Relaxed point defects in Bi4O4Se3 (Amm2)

Each is one defect in a periodic cell, named by the atoms that it adds and removes. Nearby atoms may have rearranged, and its site needn't be the most stable one. Unless it was free, the lattice is the bulk crystal's, which may come from another functional.

Al in place of one Bi atom (AlBi19O20Se15, charge -1, atomic moments summing to 0.7 μB), relaxed in r2SCAN:
55
Lattice="-8.3791 -1.9613 6.6411 -8.3791 -1.9613 -6.6411 8.3791 -7.8453 0" pbc="T T T"
Al -8.381 -1.963 -5.453
O -1.874 -9.851 -5.398
O -6.528 -1.952 -5.391
O -4.131 -7.99 -5.089
O -4.214 -3.916 -5.137
Bi -2.072 -7.826 -4.131
Bi -6.34 -3.963 -4.104
Se -8.223 -5.965 -2.763
Se -8.424 -1.98 -2.744
Se 0.091 -5.757 -2.645
Se -5.493 -9.812 -1.964
Se -5.301 -5.919 -2.013
Se -5.434 -1.965 -1.952
Se -2.999 -1.958 -2.033
Se -3.053 -9.815 -1.914
Se 3.06 -5.878 -1.938
Se -2.85 -5.848 -1.922
Se -11.026 -5.809 -1.557
Bi 0.003 -7.801 -0.07
Bi -8.482 -3.981 -0.06
Bi -8.436 -7.961 0.025
Bi 0.071 -3.784 -0.014
Bi -12.585 -7.725 0.062
Bi -12.624 -4.042 0.089
Bi -4.199 -7.839 0.211
Bi 4.247 -7.845 0.226
Bi -4.202 -3.94 0.206
O -0.023 -9.805 1.016
O 2.032 -7.893 1.034
O 0.018 -5.834 1.032
O -8.399 -9.949 1.136
O -6.426 -7.848 1.13
O -2.013 -7.77 1.063
O -8.382 -5.915 1.064
O -10.448 -3.912 1.105
O -6.383 -3.936 1.066
O -1.995 -3.886 1.122
O 2.037 -3.904 1.117
O -10.358 -7.899 1.192
O -0.014 -1.83 1.17
O -4.236 -9.688 1.539
O -4.201 -5.863 1.476
O -4.143 -1.971 1.496
Bi -1.869 -5.943 2.439
Bi -6.538 -1.924 2.41
Bi -1.985 -9.856 2.474
Bi -6.331 -9.749 2.481
Bi -10.319 -5.872 2.495
Bi 1.965 -5.879 2.482
Bi -6.486 -5.83 2.462
Bi -2.004 -2.048 2.496
Se 0.01 -7.834 3.756
Se -8.46 -3.871 3.786
Se -2.873 -7.845 4.691
Se -5.668 -4.01 4.957

Al in place of one Bi atom (AlBi19O20Se15, charge +2), relaxed in r2SCAN:
55
Lattice="-8.3791 -1.9613 6.6411 -8.3791 -1.9613 -6.6411 8.3791 -7.8453 0" pbc="T T T"
Bi -8.392 -1.992 -6.543
Bi -4.174 -5.898 -6.377
O -4.215 -7.81 -5.129
O -4.159 -3.93 -5.092
Bi -1.864 -7.875 -4.072
Bi -6.349 -3.9 -4.111
Bi -10.257 -4.003 -4.024
Se -8.317 -2.063 -2.673
Se -0.085 -5.92 -2.623
Se -8.775 -5.927 -2.454
Se -3.131 -5.95 -2.025
Se -5.272 -1.982 -2.025
Se -2.844 -9.847 -1.873
Se -5.239 -9.707 -1.949
Se -5.57 -5.978 -1.948
Se 2.922 -5.796 -1.941
Se -2.841 -1.965 -1.856
Bi -8.347 -3.995 0.024
Bi -8.305 -7.88 0.052
Bi 0.021 -7.873 0.061
Bi 0.004 -3.956 0.071
Bi 4.294 -7.864 0.206
Bi -4.089 -3.969 0.206
Bi -4.112 -7.916 0.304
Bi -12.461 -3.926 0.345
O 2.055 -8.031 1.139
O -10.349 -7.859 1.135
O -6.285 -3.792 1.089
O -8.334 -9.848 1.184
O -6.28 -7.873 1.229
O -1.939 -7.943 1.224
O 6.343 -7.871 1.201
O -8.273 -5.917 1.173
O 0.009 -5.934 1.192
O -14.692 -3.969 1.154
O -10.316 -3.951 1.181
O -2.014 -3.976 1.189
O 2.041 -3.951 1.166
O -8.126 -2.003 1.2
O -0.016 -2.015 1.235
O -4.416 -1.964 1.326
O -4.152 -5.951 1.471
O -4.165 -9.856 1.587
Al -6.265 -1.997 1.585
Bi -6.334 -9.825 2.53
Bi -6.262 -5.876 2.489
Bi 2.072 -5.912 2.484
Bi -1.725 -9.855 2.62
Bi -10.237 -5.99 2.557
Bi -1.89 -5.941 2.569
Se -8.215 -4.077 4.034
Se 0.001 -7.89 4.075
Se -6.299 -2.32 4.121
Se -4.321 -3.782 4.241
Se -3.009 -7.81 4.706

Al in place of one Bi atom (AlBi19O20Se15, charge +1, atomic moments summing to 0.7 μB), relaxed in r2SCAN:
55
Lattice="-8.3791 -1.9613 6.6411 -8.3791 -1.9613 -6.6411 8.3791 -7.8453 0" pbc="T T T"
Bi -8.391 -1.99 -6.581
Bi -4.132 -5.879 -6.455
O -4.165 -3.922 -5.158
O -4.213 -7.886 -5.118
Bi -1.891 -7.901 -4.096
Bi -6.365 -3.931 -4.147
Bi -10.265 -3.997 -4.032
Se -0.087 -5.893 -2.672
Se -8.33 -2.01 -2.702
Se -8.59 -5.867 -2.571
Se -5.51 -5.955 -1.96
Se -3.065 -5.957 -2.026
Se -5.264 -1.992 -2.028
Se -2.885 -9.835 -1.931
Se -5.292 -9.713 -1.944
Se 2.885 -5.846 -1.916
Se -2.832 -1.996 -1.881
Bi -8.27 -7.872 0.045
Bi -8.314 -3.974 0.043
Bi -0.003 -7.859 0.098
Bi -0.012 -3.974 0.075
Bi 4.256 -7.857 0.242
Bi -4.109 -3.94 0.2
Bi -4.1 -7.899 0.279
Bi -12.477 -3.947 0.276
O -10.335 -7.836 1.074
O -14.688 -3.961 1.114
O -10.321 -3.927 1.141
O 2.03 -3.929 1.139
O -6.283 -3.78 1.122
O -8.326 -9.842 1.153
O -1.962 -7.999 1.208
O 2.036 -8.034 1.181
O -6.245 -7.887 1.242
O 6.34 -7.882 1.191
O -8.249 -5.878 1.18
O 0.025 -5.93 1.185
O -2.037 -3.939 1.204
O -8.135 -2.003 1.211
O -0.012 -2 1.207
O -4.156 -5.948 1.431
O -4.422 -1.968 1.382
O -4.121 -9.901 1.569
Al -6.281 -1.993 1.666
Bi -1.834 -9.851 2.549
Bi -6.352 -9.85 2.514
Bi -10.216 -5.989 2.526
Bi -6.213 -5.869 2.546
Bi 2.042 -5.893 2.473
Bi -2.002 -5.802 2.723
Se -0.106 -7.761 4.139
Se -8.164 -4.105 4.057
Se -6.434 -2.254 4.146
Se -3.932 -4.166 4.268
Se -3.036 -7.901 4.695

P in place of one Se atom (Bi20O20PSe14, charge -1), loosely relaxed in r2SCAN:
55
Lattice="-8.3791 -1.9613 6.6411 -8.3791 -1.9613 -6.6411 8.3791 -7.8453 0" pbc="T T T"
Bi -8.353 -1.965 -6.611
Bi -4.209 -5.888 -6.394
O -4.195 -7.837 -5.147
O -4.169 -3.93 -5.103
Bi -1.969 -7.899 -4.193
Bi 2.039 -7.958 -3.95
Bi -6.355 -3.801 -3.95
Se -8.37 -5.867 -2.704
Se 0.016 -5.862 -2.691
Se -8.391 -1.966 -2.714
P -5.357 -1.952 -1.967
Se -3.025 -1.979 -2.007
Se -5.432 -9.824 -1.916
Se -2.985 -9.825 -1.9
Se -11.308 -5.911 -1.92
Se -5.381 -5.898 -1.938
Se -2.93 -5.919 -1.947
Se 2.991 -5.862 -1.936
Bi -8.353 -7.878 0.029
Bi -0.029 -7.838 0
Bi -8.405 -3.935 0.001
Bi 0.027 -3.899 0.017
Bi 4.101 -7.91 0.143
Bi -4.267 -3.876 0.146
Bi -4.227 -7.856 0.246
Bi -12.565 -3.935 0.243
O -8.399 -9.826 1.12
O 0.002 -9.805 1.097
O 6.36 -7.871 1.092
O -6.365 -7.797 1.129
O -2.025 -7.842 1.137
O 1.991 -7.823 1.11
O -8.383 -5.89 1.108
O -0.016 -5.871 1.1
O 2.023 -3.975 1.115
O -10.397 -3.933 1.139
O -6.375 -3.939 1.102
O -2.014 -3.914 1.105
O -0.006 -1.95 1.127
O -10.39 -7.866 1.152
O -14.723 -3.925 1.192
O -4.205 -1.967 1.442
O -4.188 -9.814 1.535
O -4.187 -5.892 1.494
Bi -1.945 -1.989 2.447
Bi -1.946 -9.835 2.535
Bi -10.326 -5.921 2.519
Bi -6.426 -5.886 2.481
Bi -1.99 -5.883 2.464
Bi 1.953 -5.842 2.467
Bi -6.477 -1.961 2.517
Se 0.007 -7.851 3.908
Se -8.325 -3.885 3.879
Se -2.939 -7.845 4.687
Se -5.378 -3.893 4.709

P in place of one Se atom (Bi20O20PSe14, charge +1), loosely relaxed in r2SCAN:
55
Lattice="-8.3791 -1.9613 6.6411 -8.3791 -1.9613 -6.6411 8.3791 -7.8453 0" pbc="T T T"
Bi -4.168 -5.922 -6.476
O -4.177 -3.997 -5.297
O -4.145 -7.833 -5.126
Bi -6.279 -3.93 -4.279
Bi -2.006 -7.83 -4.202
Se -4.157 -1.94 -2.742
Se -8.483 -5.885 -2.593
Se 0.051 -5.904 -2.638
Se -7.829 -2.023 -2.386
Se -5.051 -9.798 -2.097
Se 3.183 -5.951 -2
Se -2.965 -5.878 -1.979
Se -5.415 -5.8 -1.9
Se -2.609 -9.837 -1.836
P -5.859 -1.917 -1.247
Bi -8.373 -7.866 0.037
Bi 0.011 -3.901 0.008
Bi -0.01 -0.012 0.011
Bi 0.023 -7.797 0.079
Bi -8.399 -3.966 0.09
Bi -12.516 -3.922 0.148
Bi -4.134 -7.79 0.176
Bi -4.412 -3.926 0.213
Bi 4.077 -7.821 0.251
O -10.408 -7.889 1.148
O -6.325 -7.864 1.117
O -14.69 -3.905 1.091
O -1.993 -3.891 1.1
O 2.069 -3.93 1.142
O -8.345 -9.821 1.189
O -0.005 -9.798 1.194
O 6.406 -7.891 1.186
O -1.996 -7.802 1.174
O -8.411 -5.928 1.224
O 0.017 -5.851 1.198
O -10.427 -3.95 1.18
O 0.076 -1.955 1.17
O 2.039 -7.735 1.262
O -6.408 -4.019 1.261
O -4.156 -9.723 1.359
O -4.21 -5.898 1.538
O -4.207 -1.954 1.539
Bi -6.288 -9.779 2.408
Bi -2.019 -2.038 2.429
Bi -1.983 -9.809 2.47
Bi -2.003 -5.833 2.485
Bi -10.341 -5.923 2.566
Bi -6.431 -5.935 2.569
Bi 1.913 -5.82 2.585
Bi -6.414 -1.914 2.603
Se 0.255 -7.848 4.084
Se -8.762 -3.939 4.14
Se -3.189 -3.923 4.59
Se -2.754 -7.879 4.709
Se -5.642 -3.926 4.729

P in place of one Se atom (Bi20O20PSe14, charge +3), relaxed in r2SCAN:
55
Lattice="-8.3791 -1.9613 6.6411 -8.3791 -1.9613 -6.6411 8.3791 -7.8453 0" pbc="T T T"
Bi -4.145 -5.904 -6.571
O -4.2 -3.977 -5.355
O -4.131 -7.866 -5.208
Bi -6.284 -3.964 -4.424
Bi -1.97 -7.783 -4.256
Se -0.041 -5.933 -2.656
Se -4.207 -1.958 -2.662
Se -8.492 -5.851 -2.602
Se -7.86 -2.001 -2.489
Se -4.986 -9.711 -2.101
Se 3.052 -6.011 -1.988
Se -3.132 -5.758 -1.956
Se -2.569 -9.754 -1.859
Se -5.553 -5.687 -1.891
P -5.963 -2.275 -1.438
Bi -8.332 -7.857 -0.013
Bi -0.021 -3.92 -0.038
Bi 0.005 -7.79 0.077
Bi -8.362 -3.992 0.12
Bi -12.483 -3.914 0.123
Bi -4.128 -7.788 0.208
Bi 4.234 -7.812 0.272
Bi -4.214 -4.011 0.389
O -14.69 -3.902 1.018
O -8.351 -9.817 1.149
O -10.392 -7.873 1.065
O -6.301 -7.877 1.112
O 2.059 -3.931 1.058
O 0.049 -1.957 1.104
O 0.02 -9.796 1.191
O -1.981 -7.817 1.193
O 2.074 -7.784 1.173
O 6.4 -7.844 1.174
O -8.374 -5.933 1.221
O 0.027 -5.869 1.195
O -10.39 -3.952 1.158
O -2.013 -3.936 1.16
O -6.374 -3.972 1.324
O -4.134 -9.727 1.383
O -4.191 -5.867 1.603
O -4.154 -1.971 1.575
Bi -6.276 -9.758 2.34
Bi -1.91 -9.8 2.433
Bi -10.283 -5.947 2.523
Bi 1.968 -5.865 2.494
Bi -1.977 -2.035 2.479
Bi -6.366 -1.914 2.54
Bi -6.431 -5.886 2.621
Bi -1.88 -5.888 2.593
Se 0.209 -7.805 4.028
Se -8.736 -4.002 4.123
Se -3.144 -3.891 4.577
Se -2.893 -7.971 4.717
Se -5.598 -3.896 4.712
Bi -8.376 -1.962 6.596

P in place of one Se atom (Bi20O20PSe14, atomic moments summing to 0.6 μB), loosely relaxed in r2SCAN:
55
Lattice="-8.3791 -1.9613 6.6411 -8.3791 -1.9613 -6.6411 8.3791 -7.8453 0" pbc="T T T"
Bi -4.193 -5.884 -6.448
O -4.175 -7.74 -5.132
O -4.205 -4.025 -5.129
Bi -1.994 -7.751 -4.284
Bi -6.395 -4.02 -4.281
P 0.008 -9.798 -2.876
Se -0.021 -5.947 -2.739
Se -8.351 -5.796 -2.735
Se 2.909 -5.946 -1.976
Se -11.276 -5.834 -1.963
Se -5.408 -5.857 -1.944
Se -2.964 -5.915 -1.939
Se -5.206 -9.804 -1.82
Se -3.135 -1.992 -1.788
Se -1.904 -9.802 -1.735
Se -6.46 -1.963 -1.732
Bi -8.356 -7.79 -0.056
Bi -0.038 -3.976 -0.051
Bi 0.012 -7.869 0.087
Bi -8.384 -3.898 0.088
Bi 4.264 -7.952 0.16
Bi -4.192 -7.853 0.178
Bi -4.182 -3.914 0.174
Bi -12.646 -3.821 0.16
O -8.4 -9.757 1.022
O 0.005 -2.003 1.028
O -10.381 -7.812 1.087
O -6.364 -7.83 1.082
O 6.371 -7.841 1.092
O 1.99 -3.953 1.082
O -14.763 -3.933 1.075
O -2.027 -3.944 1.097
O 0 -9.802 1.234
O -2.024 -7.874 1.193
O 2.028 -7.832 1.206
O -8.383 -5.875 1.15
O -0.003 -5.885 1.152
O -10.411 -3.929 1.208
O -6.358 -3.905 1.191
O -4.225 -9.773 1.5
O -4.161 -1.995 1.501
O -4.192 -5.903 1.554
Bi -6.427 -9.675 2.398
Bi -1.96 -2.095 2.411
Bi -1.999 -5.985 2.518
Bi 1.975 -5.936 2.503
Bi -10.363 -5.839 2.497
Bi -6.38 -5.796 2.508
Bi -1.949 -9.837 2.594
Bi -6.412 -1.938 2.603
Se -0.06 -7.824 3.91
Se -8.307 -3.897 3.914
Se -3.033 -7.876 4.701
Se -5.335 -3.908 4.685
Bi -8.387 -1.965 6.588

P in place of one Se atom (Bi20O20PSe14, charge +2, atomic moments summing to 0.6 μB), relaxed in r2SCAN:
55
Lattice="-8.3791 -1.9613 6.6411 -8.3791 -1.9613 -6.6411 8.3791 -7.8453 0" pbc="T T T"
Bi -4.169 -5.914 -6.503
O -4.197 -3.993 -5.304
O -4.133 -7.859 -5.14
Bi -6.284 -3.948 -4.315
Bi -1.978 -7.799 -4.201
Se -4.214 -1.951 -2.691
Se -8.496 -5.878 -2.593
Se 0.002 -5.897 -2.649
Se -7.884 -1.982 -2.445
Se -5.039 -9.774 -2.085
Se 3.092 -5.977 -1.977
Se -5.48 -5.787 -1.885
Se -3.037 -5.828 -1.947
Se -2.608 -9.804 -1.833
P -5.955 -1.969 -1.329
Bi -8.36 -7.861 0.016
Bi -0.005 -3.911 0.008
Bi -0.007 -0.01 0.001
Bi 0.01 -7.786 0.1
Bi -8.381 -3.971 0.105
Bi -4.136 -7.795 0.182
Bi -12.508 -3.925 0.154
Bi 4.178 -7.807 0.306
Bi -4.29 -3.984 0.313
O -10.404 -7.879 1.123
O -6.319 -7.862 1.119
O -14.7 -3.909 1.064
O -2.029 -3.924 1.145
O 2.056 -3.929 1.127
O -8.354 -9.818 1.173
O -0.004 -9.792 1.201
O 6.387 -7.865 1.204
O -1.998 -7.809 1.192
O 2.052 -7.761 1.239
O -8.4 -5.922 1.224
O 0.01 -5.856 1.219
O -10.411 -3.95 1.178
O 0.048 -1.96 1.158
O -6.388 -3.986 1.282
O -4.154 -9.729 1.375
O -4.195 -5.856 1.553
O -4.178 -1.966 1.576
Bi -6.284 -9.76 2.371
Bi -1.954 -9.806 2.459
Bi -2.001 -2.04 2.481
Bi -10.312 -5.936 2.553
Bi -6.446 -5.905 2.597
Bi -1.949 -5.865 2.556
Bi 1.931 -5.843 2.579
Bi -6.394 -1.912 2.574
Se 0.212 -7.835 4.064
Se -8.747 -3.971 4.135
Se -3.176 -3.919 4.603
Se -2.85 -7.939 4.741
Se -5.629 -3.921 4.733

Sn in place of one Se atom (Bi20O20Se14Sn, charge -2), relaxed in r2SCAN:
55
Lattice="-8.3791 -1.9613 6.6411 -8.3791 -1.9613 -6.6411 8.3791 -7.8453 0" pbc="T T T"
Bi -4.225 -5.891 -6.407
O -4.206 -7.703 -5.06
O -4.191 -3.924 -5.127
Bi -1.979 -7.858 -4.181
Bi -6.365 -3.836 -4.064
Se 0.005 -5.838 -2.751
Se -0.053 -9.805 -2.712
Se -8.299 -5.847 -2.662
Se -3.029 -9.844 -1.955
Se -5.335 -5.9 -1.97
Se 2.934 -5.85 -1.961
Se -5.476 -9.824 -1.922
Se -11.205 -5.909 -1.903
Se -2.884 -5.907 -1.933
Sn -5.508 -1.939 -1.903
Se -2.739 -1.967 -1.663
Bi 8.312 -7.856 -0.004
Bi -8.39 -7.848 -0.01
Bi 0.035 -7.847 0.02
Bi -8.374 -3.938 0.013
Bi -0.06 -3.913 -0.002
Bi -4.277 -3.828 0.116
Bi 4.126 -7.935 0.156
Bi -4.209 -7.843 0.224
Bi -12.57 -3.924 0.207
O -8.488 -9.808 1.047
O -6.386 -7.733 1.011
O 1.982 -4.027 1.034
O -1.996 -7.904 1.148
O -8.43 -5.883 1.115
O -0.049 -5.884 1.103
O -6.374 -3.974 1.126
O -14.779 -3.925 1.116
O -10.406 -3.914 1.147
O -8.367 -1.959 1.126
O -0.064 -1.963 1.082
O 6.348 -7.861 1.171
O -10.415 -7.809 1.169
O 1.984 -7.777 1.171
O -1.995 -3.96 1.187
O -4.216 -9.813 1.512
O -4.185 -1.972 1.498
O -4.149 -6.04 1.575
Bi -6.332 -9.873 2.55
Bi -1.89 -9.831 2.533
Bi -10.308 -5.926 2.515
Bi -6.392 -5.909 2.473
Bi -2.001 -5.927 2.462
Bi 1.971 -5.813 2.454
Bi -1.948 -2 2.467
Bi -6.432 -1.973 2.572
Se -8.218 -3.885 3.836
Se -0.039 -7.903 3.925
Se -2.999 -7.882 4.707
Se -5.282 -3.904 4.651

Sn in place of one Se atom (Bi20O20Se14Sn), loosely relaxed in r2SCAN:
55
Lattice="-8.3791 -1.9613 6.6411 -8.3791 -1.9613 -6.6411 8.3791 -7.8453 0" pbc="T T T"
Bi -4.332 -5.814 -6.56
O -4.236 -3.876 -5.259
O -4.401 -7.55 -5.188
Bi -6.489 -3.931 -4.37
Bi -2.417 -7.776 -4.279
Sn -0.019 -9.39 -2.865
Se -4.597 -9.62 -2.675
Se 0.016 -6.53 -2.614
Se -8.297 -5.576 -2.608
Se 2.849 -6.044 -2.017
Se -11.225 -5.781 -1.958
Se -5.388 -5.786 -2.019
Se -2.919 -5.968 -1.897
Se -2.707 -1.898 -1.559
Se -6.329 -2.027 -1.388
Se -1.841 -9.924 -1.173
Bi -8.477 -7.872 -0.059
Bi 8.151 -7.822 -0.106
Bi 4.162 -8.023 -0.038
Bi -0.192 -3.869 0.017
Bi -4.009 -7.848 0.115
Bi -8.265 -3.839 0.079
Bi 0.02 -7.869 0.219
Bi -12.498 -3.955 0.157
Bi -4.209 -3.933 0.166
O -6.345 -8.002 0.82
O -14.768 -3.917 0.867
O 1.894 -3.693 0.929
O -8.442 -9.816 1.002
O -10.52 -7.877 1.106
O 6.183 -7.744 1.074
O -0.151 -1.92 1.133
O -8.418 -6.033 1.229
O -0.156 -5.817 1.172
O -6.235 -4.029 1.211
O 1.987 -7.804 1.281
O -10.481 -4.013 1.286
O -2.14 -3.859 1.301
O -4.122 -9.857 1.43
O -2.056 -7.885 1.352
O -4.055 -5.965 1.413
O -8.35 -2.007 1.427
O -4.234 -2.016 1.446
Bi -6.32 -9.745 2.111
Bi -10.307 -5.875 2.46
Bi -1.995 -5.914 2.522
Bi -6.373 -5.825 2.487
Bi -2.177 -1.952 2.479
Bi -1.942 -9.849 2.605
Bi -6.298 -1.806 2.63
Bi 2.049 -5.984 2.656
Se -8.215 -4.283 3.902
Se 0.08 -7.894 4.063
Se -5.282 -3.956 4.528
Se -3.068 -7.838 4.729

Sn in place of one Se atom (Bi20O20Se14Sn, charge -1, atomic moments summing to 0.7 μB), loosely relaxed in r2SCAN:
55
Lattice="-8.3791 -1.9613 6.6411 -8.3791 -1.9613 -6.6411 8.3791 -7.8453 0" pbc="T T T"
Bi -4.304 -5.814 -6.54
O -4.307 -7.538 -5.171
O -4.258 -3.889 -5.215
Bi -6.538 -3.995 -4.376
Bi -2.255 -7.76 -4.279
Sn -0.063 -9.712 -2.918
Se -4.565 -9.638 -2.744
Se 0.052 -5.976 -2.694
Se -8.345 -5.698 -2.618
Se 2.967 -5.951 -2.002
Se -5.42 -5.876 -1.973
Se -11.279 -5.79 -1.952
Se -2.95 -5.99 -1.875
Se -6.295 -2.016 -1.458
Se -2.742 -1.92 -1.547
Se -1.891 -9.991 -1.167
Bi -8.442 -7.836 -0.072
Bi 8.189 -7.837 -0.079
Bi -0.184 -3.919 -0.071
Bi 4.194 -8.016 0.002
Bi 0.005 -7.875 0.103
Bi -4.244 -3.948 0.141
Bi -8.283 -3.847 0.07
Bi -4.06 -7.867 0.182
Bi -12.521 -3.947 0.254
O -6.361 -7.977 0.905
O 1.886 -3.762 0.867
O -8.48 -9.782 1.026
O -14.825 -3.909 0.975
O -10.469 -7.809 1.099
O 6.223 -7.764 1.108
O -0.179 -5.847 1.099
O -0.153 -1.974 1.075
O 1.949 -7.803 1.202
O -8.402 -5.949 1.187
O -6.257 -3.997 1.22
O -2.039 -7.9 1.316
O -10.476 -4.003 1.318
O -2.152 -3.922 1.254
O -4.086 -6.003 1.439
O -8.354 -1.955 1.352
O -4.23 -2.035 1.419
O -4.187 -9.859 1.527
Bi -6.437 -9.697 2.268
Bi -10.245 -5.921 2.515
Bi -1.967 -5.93 2.49
Bi -6.427 -5.808 2.54
Bi -2.172 -2.028 2.459
Bi -1.923 -9.879 2.599
Bi 2.083 -6.012 2.604
Bi -6.319 -1.824 2.593
Se -8.235 -4.081 3.874
Se 0.141 -7.858 4.078
Se -5.33 -3.885 4.589
Se -2.953 -7.874 4.77

Sn in place of one Se atom (Bi20O20Se14Sn, charge +2), loosely relaxed in r2SCAN:
55
Lattice="-8.3791 -1.9613 6.6411 -8.3791 -1.9613 -6.6411 8.3791 -7.8453 0" pbc="T T T"
Bi -4.14 -5.948 -6.538
O -4.171 -4.051 -5.372
O -4.139 -7.866 -5.111
Bi -6.277 -3.926 -4.417
Bi -1.876 -7.765 -4.178
Se -4.068 -1.951 -3.059
Se -0.023 -5.921 -2.681
Se -8.079 -1.972 -2.699
Se -8.449 -5.868 -2.594
Se -5.153 -9.732 -2.03
Se 2.999 -6.121 -1.963
Se -11.469 -5.9 -2.005
Se -3.068 -5.701 -1.954
Se -2.725 -9.784 -1.875
Se -5.502 -5.578 -1.889
Sn -5.9 -2.07 -1.331
Bi -8.349 -7.84 -0.02
Bi 0.001 -3.938 -0.007
Bi 0.006 -7.798 0.095
Bi -8.362 -3.985 0.088
Bi -12.478 -3.919 0.107
Bi -4.141 -7.763 0.16
Bi 4.268 -7.81 0.404
Bi -4.154 -4.007 0.466
O -14.718 -3.913 0.946
O -8.354 -9.804 1.11
O -10.392 -7.889 1.095
O -6.314 -7.829 1.082
O 2.047 -3.964 1.064
O -10.367 -3.941 1.094
O 0.032 -1.978 1.08
O 0.028 -9.797 1.166
O 6.412 -7.856 1.229
O -1.984 -7.8 1.159
O -8.373 -5.912 1.192
O 0.029 -5.874 1.216
O -1.977 -3.961 1.217
O -4.137 -9.67 1.299
O 2.061 -7.776 1.25
O -6.353 -3.98 1.312
O -4.171 -5.875 1.62
O -4.128 -1.974 1.679
Bi -6.267 -9.782 2.299
Bi -1.954 -9.823 2.437
Bi -10.348 -5.911 2.528
Bi 1.975 -5.86 2.533
Bi -6.468 -5.902 2.592
Bi -1.871 -5.916 2.61
Bi -1.916 -2.018 2.553
Bi -6.412 -1.943 2.589
Se 0.132 -7.817 4.018
Se -8.652 -3.965 4.054
Se -2.946 -8.066 4.738
Se -5.542 -3.939 4.715
Bi -8.397 -1.969 6.593

Sn in place of one Se atom (Bi20O20Se14Sn, charge +1, atomic moments summing to 0.6 μB), loosely relaxed in r2SCAN:
55
Lattice="-8.3791 -1.9613 6.6411 -8.3791 -1.9613 -6.6411 8.3791 -7.8453 0" pbc="T T T"
Bi -4.151 -5.938 -6.482
O -4.17 -4.03 -5.309
O -4.14 -7.851 -5.076
Bi -6.289 -3.926 -4.314
Bi -1.885 -7.787 -4.135
Se -4.063 -1.944 -2.897
Se -8.198 -2.005 -2.767
Se 0.015 -5.922 -2.653
Se -8.452 -5.871 -2.599
Se -5.245 -9.782 -1.999
Se 3.062 -6.017 -1.954
Se -11.48 -5.913 -1.997
Se -2.81 -9.801 -1.878
Se -2.993 -5.786 -1.943
Se -5.435 -5.732 -1.89
Sn -6.063 -1.926 -1.269
Bi -8.366 -7.837 0.025
Bi 0.005 -3.929 0.01
Bi -0.004 -0.009 -0.009
Bi 0.046 -7.798 0.091
Bi -8.345 -3.98 0.101
Bi -12.502 -3.917 0.144
Bi -4.136 -7.771 0.18
Bi 4.223 -7.788 0.387
Bi -4.248 -3.977 0.388
O -14.704 -3.917 1.026
O -8.343 -9.799 1.137
O -10.391 -7.884 1.145
O -6.334 -7.831 1.13
O -10.384 -3.943 1.127
O 2.053 -3.944 1.122
O 0.053 -1.977 1.116
O 6.401 -7.868 1.208
O -2.009 -7.808 1.17
O -8.393 -5.913 1.219
O 0.025 -5.863 1.209
O -1.995 -3.926 1.159
O -8.367 -1.961 1.184
O -4.167 -9.698 1.331
O 2.058 -7.751 1.307
O -6.371 -4.014 1.326
O -4.179 -5.878 1.594
O -4.175 -1.958 1.628
Bi -6.278 -9.778 2.368
Bi -1.979 -9.832 2.472
Bi -1.93 -2.028 2.53
Bi -10.383 -5.885 2.554
Bi -6.461 -5.913 2.617
Bi -1.924 -5.907 2.559
Bi 1.953 -5.838 2.594
Bi -6.424 -1.919 2.617
Se 0.106 -7.837 4.018
Se -8.677 -3.947 4.093
Se -2.883 -7.971 4.737
Se -5.553 -3.931 4.745
